Relaxed surfaces of Sr3AlO4F (P4/nmm)

Miller indices refer to the conventional cell with roughly a = 3.7 Å, c = 18.4 Å. A slab's termination, or an adsorbate's site, needn't be the most stable one. Unless it was free, the lattice is the bulk crystal's, which may come from another functional.

A (001) slab (2 Al, 2 F, 8 O and 6 Sr atoms), relaxed in r2SCAN+rVV10:
18
Lattice="3.6956 0 0 0 3.6956 0 0 0 31.8951" pbc="T T F"
F 0.924 0.924 7.773
Sr 2.772 2.772 8.43
O 2.772 0.924 10.07
O 0.924 2.772 10.07
Al 0.924 0.924 10.393
Sr 2.772 2.772 12.065
O 0.924 0.924 12.213
Sr 0.924 0.924 14.686
O 2.772 2.772 14.654
O 0.924 0.924 17.241
Sr 2.772 2.772 17.209
O 2.772 2.772 19.682
Sr 0.924 0.924 19.83
Al 2.772 2.772 21.502
O 2.772 0.924 21.825
O 0.924 2.772 21.825
Sr 0.924 0.924 23.465
F 2.772 2.772 24.122

A (001) slab (4 Al, 4 F, 16 O and 12 Sr atoms), relaxed in r2SCAN+rVV10 with the first 18 atoms held:
36
Lattice="3.6956 0 0 0 3.6956 0 0 0 50.2" pbc="T T F"
O 0.924 0.924 17.24
Sr 2.772 2.772 17.21
O 2.772 2.772 19.677
Sr 0.924 0.924 19.833
Al 2.772 2.772 21.492
O 2.772 0.924 21.826
O 0.924 2.772 21.826
Sr 0.924 0.924 23.478
F 2.772 2.772 24.195
F 0.924 0.924 26.005
Sr 2.772 2.772 26.722
O 2.772 0.924 28.374
O 0.924 2.772 28.374
Al 0.924 0.924 28.708
Sr 2.772 2.772 30.367
O 0.924 0.924 30.523
Sr 0.924 0.924 32.99
O 2.772 2.772 32.96
F 0.924 0.924 7.773
Sr 2.772 2.772 8.43
O 2.772 0.924 10.07
O 0.924 2.772 10.07
Al 0.924 0.924 10.393
Sr 2.772 2.772 12.065
O 0.924 0.924 12.213
Sr 0.924 0.924 14.686
O 2.772 2.772 14.654
O 0.924 0.924 35.546
Sr 2.772 2.772 35.514
O 2.772 2.772 37.987
Sr 0.924 0.924 38.135
Al 2.772 2.772 39.807
O 2.772 0.924 40.13
O 0.924 2.772 40.13
Sr 0.924 0.924 41.77
F 2.772 2.772 42.427
